Relaxed point defects in Li3In3SiTe4Se4 (P2)

Each is one defect in a periodic cell, named by the atoms that it adds and removes. Nearby atoms may have rearranged, and its site needn't be the most stable one. Unless it was free, the lattice is the bulk crystal's, which may come from another functional.

Li in place of one Se atom (In12Li13Se15Si4Te16, charge +2, atomic moments summing to 0.6 μB), relaxed in r2SCAN+rVV10:
60
Lattice="0.2017 0 12.6827 0.1008 11.319 6.3413 -12.1264 0 6.3387" pbc="T T T"
Li -0.252 3.195 2.955
In -3.077 0.111 3.095
Te -1.362 1.523 4.86
Se -4.312 3.942 4.892
Te -1.126 6.589 4.863
Li -5.988 0.034 6.329
In -5.898 5.508 6.304
Si -2.881 2.92 6.351
Te -10.652 1.666 7.743
Se -7.537 3.937 7.661
Se -1.417 3.991 7.728
Te -4.46 1.731 7.912
Se -1.392 10.035 7.898
Te -4.219 6.934 7.976
In -5.964 8.537 9.428
In 0.147 8.603 9.447
In -2.84 0.163 9.567
In -9.122 0.255 9.615
Li -8.678 4.923 9.645
Li -2.836 5.126 9.569
Se -4.476 10.006 11.012
Te -1.278 1.88 11.141
Te -7.867 2.261 11.137
Te -7.65 7.031 11.103
Te -1.487 7.062 11.055
Se -4.407 4.052 11.293
Li -6.03 0.232 12.55
Si -2.943 2.985 12.673
Li -2.834 8.854 12.681
Li -8.82 8.952 12.741
In -11.418 5.132 12.823
In -5.963 5.587 12.787
Si -9.336 3.219 12.989
Se -1.585 4.297 14.013
Te -4.492 1.8 14.255
Se -7.64 4.101 14.266
Te -10.146 7.126 14.326
Te -4.236 7.132 14.325
Te -10.733 1.684 14.414
Se -1.229 9.882 14.48
Se -7.339 10.248 14.47
In -8.88 0.149 15.833
Li -2.866 5.398 15.938
In -5.83 8.709 15.946
Li -8.855 5.418 16.026
Te -7.252 1.767 17.397
Se -10.453 9.993 17.426
Te -7.423 7.102 17.535
Se -4.271 10.104 17.513
Se -10.305 4.049 17.57
Si -8.836 2.967 18.94
Li -2.648 8.626 18.941
Li 0.231 11.298 18.904
In -11.851 5.646 18.972
Li -8.899 8.756 19.134
Li -11.904 11.149 19.149
Se -7.262 10.072 20.589
Te -10.079 6.805 20.755
In -11.722 8.46 22.29
Se -10.281 10.037 23.769

Li in place of one Te atom (In12Li13Se16Si4Te15, charge +1), relaxed in r2SCAN+rVV10:
60
Lattice="0.2017 0 12.6827 0.1008 11.319 6.3413 -12.1264 0 6.3387" pbc="T T T"
In -3.024 0.073 3.06
Li -0.092 3.114 3.274
Te -1.471 1.489 4.924
Se -4.403 3.979 4.897
In -6.052 5.525 6.291
Si -3.014 2.92 6.359
In 0.086 5.56 6.378
Si -8.879 2.578 6.753
Se -1.518 3.966 7.727
Te -4.571 1.702 7.906
Se -7.517 4.022 7.889
Te -4.308 6.975 7.89
Se -1.337 10.001 7.87
In -8.958 0.65 8.882
Li -8.968 5.375 9.445
In -5.978 8.562 9.419
In -2.919 0.15 9.517
Li -2.83 5.266 9.503
Te -7.396 1.769 10.983
Se -4.35 9.899 10.957
Te -1.269 1.759 11.124
Te -7.603 7.04 11.056
Te -1.322 7.013 11.059
Se -10.393 4.11 11.179
Se -4.215 4.052 11.277
Li -5.93 0.035 12.603
Si -8.963 2.891 12.568
In -5.905 5.538 12.646
Li -5.759 11.215 12.572
Si -2.842 2.928 12.7
Li -8.984 8.719 12.71
Li -2.75 8.769 12.663
Se -7.577 4.002 13.996
Se -1.443 4.118 14.139
Te -4.446 1.746 14.231
Te -10.538 1.77 14.206
Se -7.37 10.077 14.154
Te -4.248 7.074 14.255
Se -1.227 10.049 14.335
Te -10.236 6.85 14.364
Li -2.926 5.31 15.847
In -11.84 8.64 15.776
In -5.966 8.609 15.808
In -8.862 0.222 15.865
Li -8.984 4.753 16.059
Se -10.342 10.426 16.948
Te -7.605 6.936 17.34
Te -1.365 6.992 17.371
Se -4.375 10.004 17.365
Te -7.2 1.736 17.529
Se -10.289 3.579 18.083
Li -8.847 9.04 18.733
Li 0.241 11.289 18.918
Li -2.773 8.767 18.969
Li -11.755 11.193 19.009
In -11.784 5.526 19.063
Te -10.107 7.185 20.531
Se -7.292 10.083 20.607
In -11.818 8.608 22.203
Se -10.284 10.065 23.758

Li in place of one Te atom (In12Li13Se16Si4Te15, charge +3), loosely relaxed in r2SCAN+rVV10:
60
Lattice="0.2017 0 12.6827 0.1008 11.319 6.3413 -12.1264 0 6.3387" pbc="T T T"
In -2.835 0.351 3.252
Te -1.257 1.939 4.85
Se -4.38 4.03 4.963
Li 0.079 0.025 6.325
In -6.093 5.481 6.333
Si -2.96 2.979 6.409
In -0.024 5.639 6.5
Te -10.54 1.473 7.719
Se -7.694 3.929 7.732
Te -4.543 1.748 7.922
Se -1.554 4.061 7.871
Te -4.354 6.929 8
Se -1.38 10.099 8.007
Li -9.978 4.131 8.941
In -5.631 9.047 9.058
In -2.909 0.152 9.506
In -8.864 0.206 9.608
Li -2.841 5.345 9.648
Te -1.084 1.661 10.976
Se -4.38 10.141 10.992
Te -7.34 1.997 11.077
Li -9.749 7.103 11.088
Te -1.309 7.053 11.071
Se -4.147 3.92 11.262
Se -10.217 4.448 11.413
Li -5.919 0.165 12.54
Si -2.603 2.835 12.567
Li -2.871 8.719 12.572
Si -8.95 3.017 12.707
Li -5.875 11.315 12.711
Li -9.347 9.746 13.133
In -5.343 4.74 13.411
Se -1.26 3.966 14.022
Te -10.231 7.223 14.144
Te -10.61 1.819 14.186
Te -4.292 1.796 14.162
Se -1.355 10.017 14.213
Se -7.626 4.008 14.274
Te -4.054 6.947 14.364
Se -7.222 10.051 14.429
In 0.112 8.498 15.677
In -8.938 0.235 15.773
Li -9.025 5.405 15.834
Li -2.601 5.076 15.922
In -5.761 8.502 15.946
In -11.868 8.717 15.853
Te -7.168 1.644 17.376
Te -7.533 7.008 17.428
Te -1.455 7.037 17.444
Se -10.37 10.124 17.443
Se -10.229 3.924 17.514
Se -4.289 10.045 17.455
Li 0.251 11.087 18.821
Si -8.769 2.825 18.894
In -11.768 5.475 18.947
Li -8.914 8.714 19.04
Li -2.742 8.812 19.079
Se -7.328 10.139 20.48
Te -10.124 6.867 20.756
Se -10.231 9.804 23.532

Li in place of one Te atom (In12Li13Se16Si4Te15, charge -1), relaxed in r2SCAN+rVV10:
60
Lattice="0.2017 0 12.6827 0.1008 11.319 6.3413 -12.1264 0 6.3387" pbc="T T T"
In -2.98 0.103 3.165
Te -1.317 1.619 4.806
Se -4.318 3.98 4.897
Li -6.089 0.042 6.331
Si -2.905 2.902 6.323
In -6.004 5.491 6.309
Li -11.834 0.019 6.6
Se -1.453 3.982 7.72
Se -7.622 4.057 7.727
Te -4.488 1.739 7.903
Te -4.27 7.002 7.913
Se -1.306 10.005 7.979
Li -11.24 2.705 8.699
In -9.676 0.246 9.096
Li -2.89 5.172 9.461
Li -8.846 5.268 9.517
In -5.924 8.585 9.479
In -2.869 0.167 9.561
Te -7.606 1.532 10.89
Se -10.388 4.021 11.125
Te -7.537 7.017 11.096
Te -1.604 7 11.07
Se -4.442 10.047 11.066
Te -1.122 1.641 11.206
Se -4.155 3.928 11.297
Si -8.959 2.803 12.513
Li -5.964 0.06 12.568
In -12.004 5.522 12.615
Si -2.724 2.848 12.718
In -5.852 5.441 12.656
Li -8.883 8.828 12.685
Li -2.89 8.794 12.717
Se -7.551 3.909 13.953
Se -1.244 3.977 14.114
Te -10.548 1.72 14.167
Te -4.382 1.704 14.226
Te -10.314 7.003 14.234
Te -4.233 6.983 14.309
Se -1.281 10.005 14.345
Se -7.442 10.128 14.31
Li -8.855 5.195 15.742
Li -2.752 5.203 15.814
In -5.952 8.649 15.793
In -8.863 0.25 15.861
In -11.957 8.519 15.923
Te -7.5 6.984 17.375
Te -1.424 7.013 17.409
Se -4.334 10.014 17.378
Se -10.309 4.155 17.51
Se -10.427 9.871 17.463
Te -7.457 1.827 17.63
In -11.887 5.611 18.917
Li -2.735 8.833 19.029
Li -11.867 11.169 19.042
Li -8.812 8.747 19.059
Si -9.192 2.987 19.238
Te -10.213 6.98 20.684
Se -7.249 10.073 20.657
In -11.844 8.595 22.233
Se -10.301 10.065 23.742

Li in place of one Te atom (In12Li13Se16Si4Te15, charge -3), loosely relaxed in r2SCAN+rVV10:
60
Lattice="0.2017 0 12.6827 0.1008 11.319 6.3413 -12.1264 0 6.3387" pbc="T T T"
In -3.245 0.194 3.164
Te -1.393 1.581 4.79
Se -4.299 4.063 4.917
Li -6.06 0.043 6.333
Si -2.91 2.921 6.311
In -5.986 5.53 6.341
Si -9.364 2.998 6.601
Se -1.471 4.052 7.679
Se -7.584 4.076 7.759
Te -4.433 1.72 7.903
Te -4.272 7.036 7.961
Se -1.404 10.162 7.984
Li -11.332 2.674 8.696
In -9.635 0.267 9.048
Li -2.958 5.053 9.515
Li -8.886 5.294 9.496
In -5.99 8.592 9.513
In -2.627 0.263 9.554
In 0.053 8.613 9.56
Te -0.701 1.805 10.736
Te -7.582 1.488 10.917
Te -1.603 6.933 11.028
Se -10.408 4.005 11.098
Te -7.515 6.95 11.129
Se -4.466 9.948 11.144
Se -4.075 3.789 11.382
Si -8.971 2.779 12.5
In -5.751 5.322 12.599
In -11.995 5.543 12.57
In 0.168 5.518 12.642
Li -5.904 0.122 12.708
Li -2.881 8.672 12.709
Li -8.822 8.768 12.719
Si -2.723 2.389 12.805
Se -7.612 3.988 13.911
Se -1.167 3.856 14.142
Te -10.595 1.815 14.231
Te -4.217 6.916 14.33
Te -10.388 7.057 14.252
Se -1.273 9.923 14.266
Se -7.384 10.102 14.326
Te -4.847 1.82 14.621
Li -8.857 5.26 15.737
Li -2.656 5.116 15.757
In -5.808 8.705 15.823
In -8.901 0.275 15.876
Te -7.436 7.047 17.371
Te -1.414 7.045 17.375
Se -10.484 9.914 17.436
Se -4.227 10.155 17.379
Te -7.45 1.839 17.641
Se -10.228 4.228 17.562
Li -11.823 0.059 18.985
Li -8.863 8.764 19.01
Li -2.729 8.861 19.034
Li -11.881 11.223 19.073
Te -10.21 6.99 20.632
Se -7.328 10.04 20.661
In -11.81 8.602 22.19
Se -10.226 9.97 23.755

Li in place of one Te atom (In12Li13Se16Si4Te15, charge +2, atomic moments summing to 0.5 μB), relaxed in r2SCAN+rVV10:
60
Lattice="0.2017 0 12.6827 0.1008 11.319 6.3413 -12.1264 0 6.3387" pbc="T T T"
In -2.95 0.245 3.286
Te -1.295 1.89 4.796
Se -4.374 4.051 4.951
Li -5.887 0.001 6.362
Si -2.938 2.99 6.371
In -6.035 5.518 6.383
In 0.009 5.657 6.443
Te -10.541 1.514 7.728
Se -7.686 3.94 7.715
Se -1.513 4.071 7.818
Te -4.525 1.807 7.924
Se -1.387 10.121 7.998
Te -4.467 7.03 8.082
Li -9.98 4.161 8.901
In -2.893 0.169 9.478
Li -2.891 5.357 9.518
In -8.866 0.207 9.588
In -6.218 8.612 9.625
Te -1.064 1.655 10.98
Te -1.335 7.038 11.028
Li -9.538 7.176 11.047
Se -4.418 10.047 11.019
Te -7.318 1.951 11.09
Se -4.11 3.937 11.254
Se -10.147 4.501 11.376
Li -12.024 0.055 12.646
Li -5.901 0.094 12.597
Si -2.586 2.837 12.566
Li -2.861 8.743 12.559
Si -8.929 3.031 12.684
Li -9.226 9.656 13.051
In -5.314 4.709 13.413
Se -1.247 3.983 14.018
Te -4.283 1.794 14.146
Te -10.224 7.237 14.133
Te -10.6 1.867 14.171
Se -1.323 10.027 14.204
Se -7.616 4.021 14.263
Te -4.052 6.946 14.346
Se -7.193 10.077 14.419
In -8.914 0.206 15.677
In 0.109 8.507 15.712
Li -9.002 5.424 15.834
In -11.891 8.723 15.829
Li -2.594 5.132 15.922
In -5.762 8.5 15.942
Te -7.19 1.599 17.375
Te -7.515 7.008 17.442
Se -10.373 10.116 17.42
Se -4.273 10.057 17.417
Se -10.217 3.939 17.505
Te -1.49 7.087 17.486
Li 0.285 11.098 18.844
Si -8.757 2.83 18.883
In -11.778 5.494 18.916
Li -8.887 8.764 19.052
Li -2.85 8.84 19.18
Se -7.288 10.094 20.499
Te -10.152 6.893 20.733
Se -10.233 9.837 23.524

Li in place of one Te atom (In12Li13Se16Si4Te15, charge -2, atomic moments summing to 0.5 μB), relaxed in r2SCAN+rVV10:
60
Lattice="0.2017 0 12.6827 0.1008 11.319 6.3413 -12.1264 0 6.3387" pbc="T T T"
In -3.1 0.149 3.158
Te -1.35 1.601 4.805
Se -4.312 4.021 4.902
Li -6.073 0.033 6.332
Si -2.913 2.911 6.315
In -5.996 5.509 6.327
Li -11.964 0.005 6.416
Se -1.474 4.02 7.703
Se -7.599 4.058 7.743
Te -4.466 1.728 7.902
Te -4.274 7.023 7.937
Se -1.354 10.067 7.983
Li -11.3 2.688 8.685
In -9.664 0.267 9.072
Li -2.935 5.122 9.487
Li -8.868 5.272 9.509
In -5.96 8.59 9.501
In -2.754 0.218 9.561
In 0.119 8.559 9.575
Te -7.611 1.502 10.932
Te -0.914 1.743 10.963
Se -10.404 4.005 11.119
Te -7.542 6.989 11.116
Te -1.59 6.956 11.053
Se -4.447 9.999 11.102
Se -4.141 3.88 11.333
Si -8.983 2.788 12.53
Li -5.931 0.08 12.64
In -5.827 5.386 12.639
In -12.002 5.528 12.596
Si -2.706 2.671 12.74
Li -2.885 8.722 12.71
Li -8.851 8.803 12.712
Se -7.584 3.931 13.954
Se -1.181 3.936 14.121
Te -10.594 1.761 14.222
Te -10.348 7.026 14.242
Te -4.23 6.942 14.321
Se -1.282 9.963 14.308
Se -7.416 10.123 14.325
Te -4.593 1.767 14.406
Li -8.85 5.249 15.74
Li -2.695 5.154 15.78
In -5.88 8.678 15.811
In -8.885 0.258 15.869
Te -7.47 7.019 17.378
Te -1.417 7.025 17.391
Se -4.28 10.083 17.379
Se -10.251 4.184 17.523
Se -10.459 9.898 17.451
Te -7.432 1.825 17.622
In -11.887 5.572 18.943
Li -8.835 8.771 19.027
Li -2.732 8.841 19.03
Li -11.872 11.192 19.062
Si -9.16 2.98 19.248
Te -10.189 6.998 20.658
Se -7.284 10.062 20.66
In -11.828 8.594 22.208
Se -10.258 10.007 23.749

Li in place of one Si atom (In12Li13Se16Si3Te16, charge -3), relaxed in r2SCAN+rVV10:
60
Lattice="0.2017 0 12.6827 0.1008 11.319 6.3413 -12.1264 0 6.3387" pbc="T T T"
In -3.007 0.23 3.17
Te -1.326 1.813 4.744
Se -4.341 4.097 5
Li -6.089 0.035 6.243
Li -12.047 0.036 6.432
Si -2.935 2.926 6.352
In -6.083 5.439 6.539
Se -1.487 3.99 7.791
Te -4.53 1.699 7.879
Te -4.241 7.054 7.908
Se -7.447 3.961 7.986
Se -1.439 10.035 7.955
Te -10.879 1.761 8.088
In -9.214 0.229 9.504
In -2.903 0.165 9.511
Li -8.883 5.199 9.502
Li -2.904 5.258 9.511
In -5.892 8.602 9.484
In 0.083 8.603 9.533
Te -1.278 1.702 11.144
Te -7.599 7.108 11.095
Te -1.568 7.055 11.111
Se -4.37 10.032 11.066
Te -7.421 1.658 11.151
Se -4.323 3.99 11.229
Se -10.369 4.059 11.28
In -5.928 5.526 12.648
Li 0.197 11.298 12.636
Si -8.972 2.905 12.679
Si -2.877 2.926 12.672
In -12.013 5.527 12.708
Li -2.862 8.807 12.731
Li -8.966 8.925 12.68
Se -1.469 4.098 14.019
Se -7.572 4.057 14.077
Te -10.515 1.653 14.209
Te -4.487 1.811 14.279
Te -4.247 7.015 14.308
Te -10.337 7.105 14.26
Se -1.255 10.02 14.322
Se -7.421 10.109 14.366
In -8.717 0.23 15.856
Li -9.053 5.199 15.858
Li -2.804 5.216 15.851
In -5.952 8.577 15.877
Te -7.06 1.764 17.277
Se -10.475 3.96 17.387
Te -7.496 6.887 17.418
Te -1.366 7.018 17.396
Se -4.351 10.021 17.383
Se -10.449 9.917 17.459
In -11.854 5.441 18.819
Li -8.873 2.972 19.032
Li -8.869 8.634 19.023
Li -2.746 8.81 18.977
Li -5.806 11.3 19.066
Te -10.242 6.886 20.626
Se -7.285 9.918 20.581
In -11.78 8.576 22.168
Se -10.311 10.108 23.677

Li in place of one Si atom (In12Li13Se16Si3Te16, charge -2, atomic moments summing to 0.6 μB), loosely relaxed in r2SCAN+rVV10:
60
Lattice="0.2017 0 12.6827 0.1008 11.319 6.3413 -12.1264 0 6.3387" pbc="T T T"
In -3.011 0.212 3.174
Te -1.323 1.752 4.759
Se -4.385 4.024 4.971
Te -7.691 1.63 5.067
Si -2.934 2.921 6.33
In -5.994 5.488 6.544
Te -10.44 1.601 7.591
Se -1.49 3.984 7.769
Te -4.527 1.718 7.88
Te -4.187 7.113 7.92
Se -7.348 4.034 8.047
Se -1.387 10.076 7.968
In -9.114 0.189 9.473
In -2.902 0.167 9.512
Li -8.859 5.251 9.502
Li -2.902 5.253 9.51
In -5.909 8.574 9.505
In 0.097 8.578 9.517
Te -7.4 1.669 11.139
Te -1.273 1.718 11.143
Te -7.603 7.103 11.144
Te -1.63 7.123 11.103
Se -4.436 10.078 11.059
Se -10.352 4.02 11.247
Se -4.315 3.985 11.252
In 0.174 5.495 12.475
Si -8.97 2.889 12.682
Si -2.871 2.92 12.689
In -12.004 5.503 12.675
In -5.931 5.499 12.688
Li -2.918 8.867 12.728
Li -8.964 8.964 12.68
Li -12.015 11.272 12.67
Li -5.932 11.29 12.69
Li 0.202 11.268 12.661
Se -1.418 4.019 14.05
Se -7.587 4.019 14.119
Te -10.533 1.66 14.22
Te -10.334 7.11 14.217
Te -4.482 1.752 14.259
Te -4.193 6.972 14.295
Se -1.277 10.012 14.312
Se -7.343 10.01 14.4
In -8.814 0.191 15.888
Li -2.799 5.168 15.851
Li -9.074 5.263 15.862
In -5.868 8.504 15.904
Se -10.6 4.047 17.304
Te -1.412 6.972 17.408
Se -10.442 9.971 17.405
Se -4.326 10.015 17.395
Te -7.481 6.891 17.464
Li -8.891 3.609 19.029
Li -8.868 8.69 19.023
Li -2.696 8.857 18.979
Li -5.811 11.269 19.043
Te -10.254 6.882 20.583
Se -7.292 9.967 20.639
In -11.857 8.504 22.142
Se -10.383 10.01 23.645

Li in place of one In atom (In11Li13Se16Si4Te16, charge -1, atomic moments summing to 0.6 μB), relaxed in r2SCAN+rVV10:
60
Lattice="0.2017 0 12.6827 0.1008 11.319 6.3413 -12.1264 0 6.3387" pbc="T T T"
In -3.029 0.218 3.165
Te -1.369 1.768 4.782
Se -4.377 4.043 4.953
Li 0.097 0.019 6.34
Li 0.098 11.291 6.339
Si -2.948 2.944 6.357
In -5.982 5.534 6.405
Te -10.643 1.765 7.825
Se -7.641 4.012 7.751
Se -1.516 4.032 7.779
Te -4.538 1.741 7.895
Te -4.23 7 8.035
Se -1.373 10.037 8.016
Li -9.195 5.282 9.322
In -9.052 0.223 9.47
In -2.879 0.233 9.55
In -5.959 8.595 9.515
In 0.148 8.578 9.571
Li -2.729 5.274 9.701
Te -7.686 7 10.994
Te -7.387 1.748 11.107
Se -4.405 10.015 11.061
Te -1.283 1.774 11.192
Se -10.409 4.035 11.242
Se -4.289 4.01 11.27
Te -1.209 7.036 11.407
In -5.94 5.532 12.622
Si -8.973 2.943 12.656
Li 0.202 4.982 12.683
In -12.021 5.542 12.684
Li -8.982 8.814 12.657
Li -2.827 8.814 12.693
Li -5.879 11.267 12.707
Si -2.893 2.942 12.78
Se -7.549 4.039 14.067
Se -1.512 4.007 14.135
Te -4.54 1.671 14.219
Te -10.552 1.762 14.225
Te -10.311 7.027 14.293
Te -4.245 7.024 14.257
Se -7.407 10.04 14.315
Se -1.297 10.097 14.324
In -8.903 0.206 15.848
Li -2.826 5.225 15.842
In 0.247 8.576 15.784
Li -8.894 5.223 15.864
In -5.865 8.603 15.854
Te -1.403 7.025 17.414
Se -4.317 10.04 17.388
Se -10.433 10.09 17.382
Te -7.196 1.671 17.475
Te -7.479 7.024 17.453
Se -10.214 4.005 17.567
Si -8.833 2.941 18.921
Li -8.896 8.817 19.014
Li -2.74 8.811 19.046
Li -5.853 11.268 18.987
Te -10.517 7.04 20.295
Se -7.312 10.01 20.643
Se -10.356 10.031 23.685

Si in place of one Se atom (In12Li12Se15Si5Te16, charge -2), relaxed in r2SCAN+rVV10:
60
Lattice="0.2017 0 12.6827 0.1008 11.319 6.3413 -12.1264 0 6.3387" pbc="T T T"
In -2.842 0.391 3.646
Te -0.711 2.3 4.719
Se -4.167 3.988 4.902
Li 0.074 0.089 6.293
Si -2.595 3.084 6.346
In -5.886 5.449 6.288
Li 0.07 11.217 6.325
Te -4.287 1.751 7.722
Se -7.565 3.938 7.688
Te -10.62 1.676 7.796
Se -1.487 4.307 7.889
Te -4.405 7.055 7.978
Se -1.438 10.193 8.061
Li -9.212 5.04 9.218
In -9.007 0.167 9.508
In -2.866 0.186 9.513
In 0.074 8.686 9.483
Li -3.038 5.318 9.562
In -6.167 8.441 9.675
Te -7.881 6.661 11.032
Se -4.558 9.958 11.026
Te -1.24 1.742 11.141
Si -10.582 4.007 11.136
Te -1.549 7.07 11.074
Te -7.447 1.663 11.221
Se -4.321 3.955 11.266
In 0.177 5.541 12.601
In -11.898 5.597 12.629
Li -8.923 8.701 12.647
Si -9.167 2.934 12.659
Si -2.886 2.889 12.702
In -6.056 5.352 12.698
Li -2.99 8.817 12.676
Li -5.838 11.295 12.693
Se -1.424 4.047 14.046
Se -7.624 3.858 14.149
Te -4.302 6.929 14.219
Te -10.635 1.692 14.336
Te -4.353 1.676 14.295
Se -7.373 10.033 14.289
Se -1.301 10.028 14.261
Te -10.324 7.119 14.378
In -8.925 0.131 15.822
Li -8.928 5.247 15.802
Li -2.706 5.351 15.849
In -5.858 8.562 15.826
In 0.21 8.58 15.844
Te -7.227 1.673 17.429
Te -7.463 6.945 17.411
Se -10.465 10.062 17.4
Se -4.364 10.071 17.354
Te -1.455 7.17 17.517
Se -10.264 4.014 17.582
Si -8.815 2.884 18.954
Li -8.86 8.805 18.952
Li -5.799 11.294 19.116
Li -2.812 8.948 19.151
Te -10.261 7.05 20.547
Se -7.335 9.942 20.658
Se -10.323 9.973 23.729

Si in place of one Se atom (In12Li12Se15Si5Te16, charge -1, atomic moments summing to 0.4 μB), loosely relaxed in r2SCAN+rVV10:
60
Lattice="0.2017 0 12.6827 0.1008 11.319 6.3413 -12.1264 0 6.3387" pbc="T T T"
In -3.01 0.216 3.23
Te -1.33 1.792 4.817
Se -4.372 4.014 4.923
In -6.008 5.54 6.313
Li 0.1 11.267 6.332
Li -6.002 0 6.352
Si -2.943 2.967 6.383
Se -7.601 3.98 7.717
Se -1.57 4.073 7.797
Te -10.63 1.709 7.851
Te -4.565 1.762 7.898
Te -4.33 7.03 7.96
Se -1.396 10.077 8.019
Li -9.008 5.309 9.28
In -8.973 0.21 9.519
In -2.915 0.21 9.503
Li -2.95 5.25 9.534
In -6 8.555 9.574
Si -10.294 4.085 11.048
Te -1.253 1.739 11.136
Te -7.673 6.917 11.081
Te -1.516 7.019 11.081
Se -4.434 10.034 11.08
Te -7.328 1.684 11.173
Se -4.279 4.003 11.293
In -11.952 5.356 12.548
Si -9.014 2.97 12.617
Si -2.833 2.933 12.703
In -5.955 5.469 12.728
Li -8.986 8.751 12.699
Li -2.864 8.791 12.703
Se -7.527 3.932 14.135
Se -1.391 4.009 14.118
Te -10.562 1.745 14.235
Te -4.432 1.751 14.26
Te -10.382 6.996 14.27
Te -4.21 6.989 14.285
Se -7.389 10.029 14.295
Se -1.299 10.045 14.316
In -8.965 0.171 15.845
Li -8.917 5.252 15.798
In -5.851 8.593 15.843
Li -2.747 5.279 15.896
In -11.962 8.591 15.852
In 0.191 8.556 15.886
Te -7.268 1.709 17.436
Te -7.533 7.036 17.413
Se -10.452 10.088 17.38
Se -4.33 10.054 17.387
Te -1.439 7.064 17.519
Se -10.276 4.016 17.577
Si -8.846 2.914 18.985
In -11.917 5.516 18.995
Li -8.848 8.886 18.988
Li -11.919 11.318 19.046
Li -2.774 8.863 19.067
Li -5.791 11.294 19.063
Te -10.254 7.112 20.541
Se -7.282 10.027 20.686
Se -10.345 9.995 23.737

Si in place of one Te atom (In12Li12Se16Si5Te15, charge -2), relaxed in r2SCAN+rVV10:
60
Lattice="0.2017 0 12.6827 0.1008 11.319 6.3413 -12.1264 0 6.3387" pbc="T T T"
In -2.979 0.177 3.158
Te -1.333 1.735 4.787
Se -4.348 4.037 4.926
Li -6.066 0.006 6.292
Si -2.945 2.92 6.331
In -6.057 5.444 6.407
Li -12.004 0.09 6.475
Si -9.3 2.739 6.478
Se -7.706 3.943 7.73
Se -1.519 4.008 7.761
Te -4.563 1.745 7.875
Si -10.864 1.927 7.905
Te -4.287 7.013 7.926
Se -1.368 10.013 7.976
In -9.273 0.475 9.234
In -2.908 0.209 9.512
Li -9.069 5.121 9.453
Li -2.889 5.247 9.515
In -5.943 8.563 9.516
Te -7.632 6.977 11.053
Te -1.478 7.005 11.094
Se -4.413 10.033 11.054
Te -7.422 1.633 11.151
Te -1.241 1.704 11.157
Se -4.276 3.993 11.248
Se -10.403 3.979 11.282
Si -8.945 2.878 12.676
Si -2.843 2.923 12.68
In -11.978 5.517 12.712
In -5.919 5.493 12.668
Li -8.923 8.848 12.699
Li -2.848 8.782 12.69
Se -7.548 4.011 14.1
Se -1.422 4.023 14.086
Te -10.55 1.709 14.244
Te -4.445 1.744 14.246
Te -10.301 7.041 14.308
Te -4.219 6.991 14.287
Se -1.277 10.035 14.323
Se -7.401 10.118 14.331
Li -2.776 5.234 15.849
In -5.903 8.626 15.812
In -8.867 0.196 15.882
Li -8.9 5.239 15.879
In -11.936 8.631 15.913
Te -7.479 7.008 17.426
Te -1.359 7.002 17.423
Se -4.31 10.02 17.376
Se -10.388 10.1 17.357
Te -7.298 1.793 17.465
Se -10.282 4.006 17.573
In -11.858 5.47 18.991
Li -8.862 8.828 18.973
Li -2.727 8.803 19.009
Li -11.89 11.273 19.008
Li -5.801 11.286 19.029
Te -10.192 7.02 20.606
Se -7.282 10.006 20.663
In -11.829 8.596 22.192
Se -10.345 10.065 23.752

Si in place of one Te atom (In12Li12Se16Si5Te15, charge -1, atomic moments summing to 0.3 μB), relaxed in r2SCAN+rVV10:
60
Lattice="0.2017 0 12.6827 0.1008 11.319 6.3413 -12.1264 0 6.3387" pbc="T T T"
In -2.995 0.17 3.169
Te -1.344 1.732 4.78
Se -4.38 4.024 4.933
Si -2.95 2.917 6.329
Si -9.187 2.847 6.438
In -6.06 5.487 6.373
Si -10.728 1.64 7.696
Se -1.515 4.006 7.742
Se -7.664 3.98 7.778
Te -4.554 1.739 7.879
Te -4.315 6.993 7.946
Se -1.412 9.975 7.991
In -9.187 0.41 9.331
In -2.908 0.201 9.514
Li -8.989 5.242 9.513
Li -2.88 5.229 9.514
In -5.952 8.582 9.522
Te -7.39 1.677 11.136
Te -1.241 1.755 11.104
Te -7.614 7.022 11.102
Te -1.491 7.015 11.09
Se -4.425 10.039 11.063
Se -10.381 3.986 11.242
Se -4.258 4.013 11.277
Si -8.944 2.895 12.666
Si -2.821 2.924 12.687
In -11.998 5.508 12.665
In -5.904 5.51 12.691
Li -2.851 8.797 12.7
Li -8.938 8.851 12.714
Li -5.948 11.313 12.664
Se -7.542 4.006 14.096
Se -1.383 3.996 14.106
Te -10.552 1.731 14.233
Te -4.429 1.735 14.228
Te -10.316 7.021 14.275
Te -4.21 7.008 14.306
Se -1.271 10.042 14.329
Se -7.395 10.097 14.34
Li -8.903 5.248 15.848
Li -2.796 5.212 15.843
In -5.89 8.622 15.837
In -8.908 0.207 15.889
In -11.932 8.607 15.893
Te -7.509 7.024 17.426
Te -1.388 7 17.412
Se -4.311 10.032 17.391
Se -10.395 10.076 17.363
Te -7.302 1.78 17.491
Se -10.26 4.054 17.595
In -11.891 5.508 19.005
Li -8.869 8.839 19.007
Li -2.765 8.771 19.019
Li -11.894 11.277 19.006
Li -5.81 11.29 19.028
Li 0.191 11.303 19.05
Te -10.206 7.025 20.629
Se -7.293 10.038 20.683
In -11.848 8.597 22.207
Se -10.358 10.068 23.768
